Relaxed structures: P213 ZrOS(100) on F-43m AlAs(100)

1 cell of ZrOS(100) on 2 of AlAs(100), with [001] along [001]; the film is strained by −0.7% and −0.7% in the plane and +0.8% along its normal. The learned potential PET-MAD placed the film on the substrate, for up to three pairs of terminations. DFT then relaxed up to 6 Å on each side of the interface, with the rest of the substrate held and the rest of the film rigid, and the same atoms of each slab alone.

The interface (14 Al, 14 As, 14 O, 14 S and 14 Zr atoms), relaxed in r2SCAN+rVV10:
70
Lattice="4.0073 4.0073 0 -4.0073 4.0073 0 0 0 51.2" pbc="T T F"
As -2.002 3.728 6.606
As 2.004 4.293 6.608
Al 2.007 2.007 6.785
Al -4.006 4.005 8.078
Al 0 4.005 8.078
As 0.015 2 9.528
As -0.015 6.009 9.528
Al -2.004 2.004 10.941
Al 2.004 2.004 10.941
As -2.004 4.007 12.357
As 2.004 4.007 12.357
Al 0 0 13.774
Al 0 4.007 13.774
As 0 2.004 15.191
As 0 6.011 15.191
Al -2.004 2.004 16.608
Al 2.004 2.004 16.608
As -2.004 4.007 18.024
As 2.004 4.007 18.024
Al -0.008 3.996 19.429
Al -3.997 4.016 19.452
As -0.015 5.992 20.835
As 0.03 2.022 20.872
Al 1.992 5.952 22.222
Al 2.037 2.046 22.315
As -2.11 3.946 23.588
As 2.196 4.063 23.799
Al -0.007 3.972 24.843
Zr 0.285 0.574 25.796
O -0.048 2.566 25.978
S -1.147 5.374 26.295
O -3.025 3.286 27.228
S 2.269 4.543 27.294
Zr -1.04 3.134 27.784
Zr -0.478 6.627 28.598
S 0.947 1.905 29.116
O -0.311 4.593 29.069
S -2.369 2.59 30.082
O 2.952 3.809 30.2
Zr 0.937 4.025 30.637
Zr 0.395 0.575 31.458
O 0.203 2.581 31.945
S -1.039 5.262 32.018
O -3.042 3.344 33.034
S 2.293 4.588 32.961
Zr -1.035 3.151 33.52
Zr -0.478 6.603 34.335
O -0.286 4.595 34.819
S 0.956 1.916 34.892
S -2.377 2.589 35.838
O 2.958 3.835 35.909
Zr 0.95 4.024 36.395
Zr 0.395 0.575 37.209
O 0.203 2.581 37.696
S -1.039 5.262 37.769
S 2.293 4.588 38.713
O -3.042 3.344 38.786
Zr -1.035 3.151 39.271
Zr -0.502 6.61 40.075
S 0.94 1.911 40.61
O -0.283 4.608 40.55
S -2.361 2.592 41.643
O 2.922 3.822 41.645
Zr 0.923 4.023 42.135
Zr 0.343 0.535 42.954
O 0.276 2.521 43.424
S -1.029 5.213 43.489
S 2.175 4.628 44.498
Zr -1.322 3.038 44.575
O -3.147 3.522 44.599

The strained slab of P213 ZrOS(100) alone (14 O, 14 S and 14 Zr atoms), relaxed in r2SCAN+rVV10:
42
Lattice="4.0073 4.0073 0 -4.0073 4.0073 0 0 0 32" pbc="T T F"
Zr 0.535 0.912 6.839
O 0.05 2.731 6.775
S -1.054 5.384 6.879
S 2.351 4.582 7.881
O -2.973 3.279 7.957
Zr -0.996 3.22 8.402
Zr -0.461 6.638 9.224
S 0.967 1.895 9.704
O -0.266 4.635 9.724
S -2.356 2.606 10.763
O 2.956 3.822 10.827
Zr 0.956 4.053 11.28
Zr 0.41 0.577 12.091
O 0.218 2.583 12.578
S -1.023 5.264 12.651
S 2.308 4.59 13.594
O -3.026 3.346 13.668
Zr -1.019 3.152 14.153
Zr -0.462 6.605 14.969
S 0.972 1.918 15.525
O -0.271 4.597 15.452
S -2.361 2.591 16.472
O 2.973 3.837 16.542
Zr 0.966 4.026 17.028
Zr 0.41 0.577 17.843
O 0.218 2.583 18.33
S -1.023 5.264 18.403
S 2.308 4.59 19.346
O -3.026 3.346 19.419
Zr -1.019 3.152 19.905
Zr -0.486 6.612 20.708
S 0.956 1.913 21.244
O -0.267 4.61 21.183
S -2.345 2.594 22.276
O 2.938 3.824 22.278
Zr 0.939 4.025 22.768
Zr 0.358 0.537 23.587
O 0.292 2.523 24.058
S -1.013 5.215 24.122
S 2.19 4.63 25.131
Zr -1.306 3.04 25.209
O -3.132 3.524 25.233

The interface (14 Al, 14 As, 14 O, 14 S and 14 Zr atoms), relaxed in r2SCAN+rVV10:
70
Lattice="4.0073 4.0073 0 -4.0073 4.0073 0 0 0 53.76" pbc="T T F"
As -2.001 3.984 6.603
Al -3.483 4.006 8.396
Al -0.526 4.009 8.399
As 0.004 2.005 9.712
As 0 6.012 9.714
Al 2.004 2.027 11.143
Al 2.005 5.987 11.14
As -2.004 4.007 12.552
As 2.004 4.007 12.552
Al 0 0 13.969
Al 0 4.007 13.969
As 0 2.004 15.386
As 0 6.011 15.386
Al -2.004 2.004 16.802
Al 2.004 2.004 16.802
As -2.004 4.007 18.219
As 2.004 4.007 18.219
Al 0 0 19.636
Al 0 4.007 19.636
As 0.015 6.021 21.042
As -0.009 1.992 21.052
Al 2.015 2.056 22.44
Al 1.998 5.956 22.492
As -1.96 4.034 23.796
As 1.809 3.97 23.954
Al -0.03 0.072 25.03
Al -0.321 3.942 25.629
S 0.409 6.136 26.238
As 0.032 1.787 26.737
O -1.425 4.21 27.19
Zr -1.52 6.101 27.89
Zr -2.011 2.739 28.474
S 1.304 4.206 29.03
O 0.002 7.024 29.023
O -0.748 2.194 30.051
S -1.993 4.86 30.069
Zr 3.418 4.207 30.571
Zr -0.017 3.623 31.385
O 1.985 3.435 31.863
S 0.666 6.203 31.94
S -0.008 1.519 32.884
O -1.252 4.199 32.957
Zr -1.445 6.206 33.443
Zr -2 2.756 34.258
O -0.001 6.955 34.742
S 1.328 4.19 34.815
O -0.761 2.184 35.832
S -2.007 4.865 35.761
Zr 3.436 4.184 36.317
Zr -0.014 3.628 37.133
O 1.993 3.437 37.619
S 0.666 6.202 37.692
S -0.008 1.519 38.636
O -1.252 4.199 38.709
Zr -1.445 6.206 39.194
Zr -2 2.756 40.01
O -0.001 6.955 40.493
S 1.328 4.19 40.566
S -2.019 4.885 41.486
O -0.756 2.164 41.599
Zr 3.428 4.165 42.087
Zr 0.038 3.615 42.834
S 0.677 6.226 43.342
O 2 3.526 43.484
O -1.263 4.281 44.248
S -0.032 1.629 44.614
Zr -1.343 6.169 44.974
Zr -2.105 3.029 45.615
O 0.039 6.844 46.146
S -1.679 4.745 47.169

The strained slab of P213 ZrOS(100) alone (14 O, 14 S and 14 Zr atoms), relaxed in r2SCAN+rVV10:
42
Lattice="4.0073 4.0073 0 -4.0073 4.0073 0 0 0 34.56" pbc="T T F"
S 0.571 6.506 6.841
O -1.345 4.233 7.862
Zr -1.155 6.1 8.367
Zr -2.029 2.838 9.014
S 1.455 4.126 9.398
O 0.101 6.892 9.76
O -0.678 2.168 10.537
S -1.969 4.857 10.666
Zr 3.447 4.208 11.159
Zr -0.019 3.597 11.916
O 1.991 3.429 12.409
S 0.694 6.167 12.521
S 0.008 1.497 13.437
O -1.236 4.177 13.51
Zr -1.43 6.184 13.996
Zr -1.984 2.734 14.811
O 0.015 6.933 15.295
S 1.343 4.168 15.368
S -1.991 4.842 16.314
O -0.745 2.162 16.385
Zr 3.451 4.162 16.87
Zr 0.002 3.606 17.686
O 2.009 3.414 18.172
S 0.682 6.18 18.245
S 0.008 1.497 19.189
O -1.236 4.177 19.262
Zr -1.43 6.184 19.747
Zr -1.984 2.734 20.563
O 0.015 6.933 21.046
S 1.343 4.168 21.119
S -2.004 4.863 22.039
O -0.741 2.142 22.152
Zr 3.444 4.142 22.64
Zr 0.053 3.593 23.387
S 0.692 6.204 23.895
O 2.015 3.504 24.037
O -1.247 4.258 24.801
S -0.016 1.606 25.167
Zr -1.327 6.147 25.528
Zr -2.089 3.007 26.168
O 0.054 6.821 26.699
S -1.664 4.722 27.722

The interface (14 Al, 14 As, 14 O, 14 S and 14 Zr atoms), relaxed in r2SCAN+rVV10:
70
Lattice="4.0073 4.0073 0 -4.0073 4.0073 0 0 0 53.76" pbc="T T F"
As -2.001 3.984 6.793
Al -3.483 4.006 8.585
Al -0.526 4.009 8.589
As 0.004 2.005 9.901
As 0 6.012 9.904
Al 2.004 2.027 11.333
Al 2.005 5.987 11.33
As -2.004 4.007 12.742
As 2.004 4.007 12.742
Al 0 0 14.159
Al 0 4.007 14.159
As 0 2.004 15.576
As 0 6.011 15.576
Al -2.004 2.004 16.992
Al 2.004 2.004 16.992
As -2.004 4.007 18.409
As 2.004 4.007 18.409
Al 0 0 19.826
Al 0 4.007 19.826
As 0.002 2.003 21.225
As 0.003 6.01 21.249
Al -2.017 5.993 22.649
Al -1.985 2.011 22.652
As 2.007 4 24.04
As -1.999 4.004 24.081
Al 0.032 4.043 25.474
Al -0.026 7.973 25.469
S -0.035 6.013 26.748
As 0.044 1.988 26.775
O 1.919 3.994 27.977
Zr 1.948 5.862 28.431
Zr 1.323 2.576 29.195
S -3.285 3.986 29.643
O -0.622 2.842 29.657
O -1.307 5.99 30.656
S 1.408 4.688 30.768
Zr -1.201 4.012 31.238
Zr 3.38 3.425 32.022
O -2.631 3.257 32.529
S 0.069 1.998 32.578
S -0.61 5.33 33.533
O 2.153 4.003 33.607
Zr 1.96 6.01 34.092
Zr 1.405 2.56 34.908
O -0.603 2.751 35.391
S -3.282 3.994 35.464
S 1.398 4.668 36.411
O -1.363 5.995 36.481
Zr -1.174 3.987 36.967
Zr 3.391 3.432 37.782
S 0.064 1.999 38.342
O -2.617 3.24 38.269
S -0.61 5.33 39.285
O 2.153 4.003 39.358
Zr 1.96 6.01 39.844
Zr 1.405 2.56 40.659
O -0.603 2.751 41.143
S -3.282 3.994 41.216
S 1.409 4.647 42.184
O -1.353 6.019 42.254
Zr -1.18 4.018 42.672
Zr 3.356 3.411 43.643
O -2.603 3.207 43.947
S 0.054 1.932 43.967
S -0.551 5.244 45.032
O 2.113 3.957 45.299
Zr -2.02 2.075 45.576
Zr 1.244 2.167 46.138
O -0.5 2.538 46.809
S -3.172 3.835 47

The strained slab of P213 ZrOS(100) alone (14 O, 14 S and 14 Zr atoms), relaxed in r2SCAN+rVV10:
42
Lattice="4.0073 4.0073 0 -4.0073 4.0073 0 0 0 33.6" pbc="T T F"
S -0.748 5.397 7.234
O 1.933 4.07 7.354
Zr 1.601 5.828 7.997
Zr 1.489 2.569 8.61
O -0.637 2.686 8.881
S -3.364 4.023 9.142
S 1.346 4.649 10.199
O -1.394 5.986 10.239
Zr -1.187 3.933 10.531
Zr -0.583 7.418 11.498
O -2.588 3.228 11.916
S 0.053 1.99 11.996
O 2.162 3.985 13.033
S -0.602 5.312 12.96
Zr 1.968 5.992 13.519
Zr 1.413 2.542 14.334
O -0.595 2.733 14.818
S -3.274 3.976 14.891
S 1.406 4.651 15.837
O -1.355 5.978 15.908
Zr -1.166 3.97 16.393
Zr 3.4 3.414 17.208
O -2.608 3.222 17.695
S 0.072 1.981 17.768
S -0.602 5.312 18.711
O 2.162 3.985 18.785
Zr 1.968 5.992 19.27
Zr 1.413 2.542 20.086
O -0.595 2.733 20.569
S -3.274 3.976 20.642
S 1.417 4.629 21.61
O -1.345 6.001 21.68
Zr -1.172 4 22.098
Zr 3.365 3.393 23.07
S 0.063 1.914 23.393
O -2.594 3.189 23.373
S -0.543 5.227 24.458
O 2.122 3.939 24.726
Zr -2.011 2.057 25.002
Zr 1.253 2.15 25.564
O -0.492 2.52 26.236
S -3.164 3.818 26.427
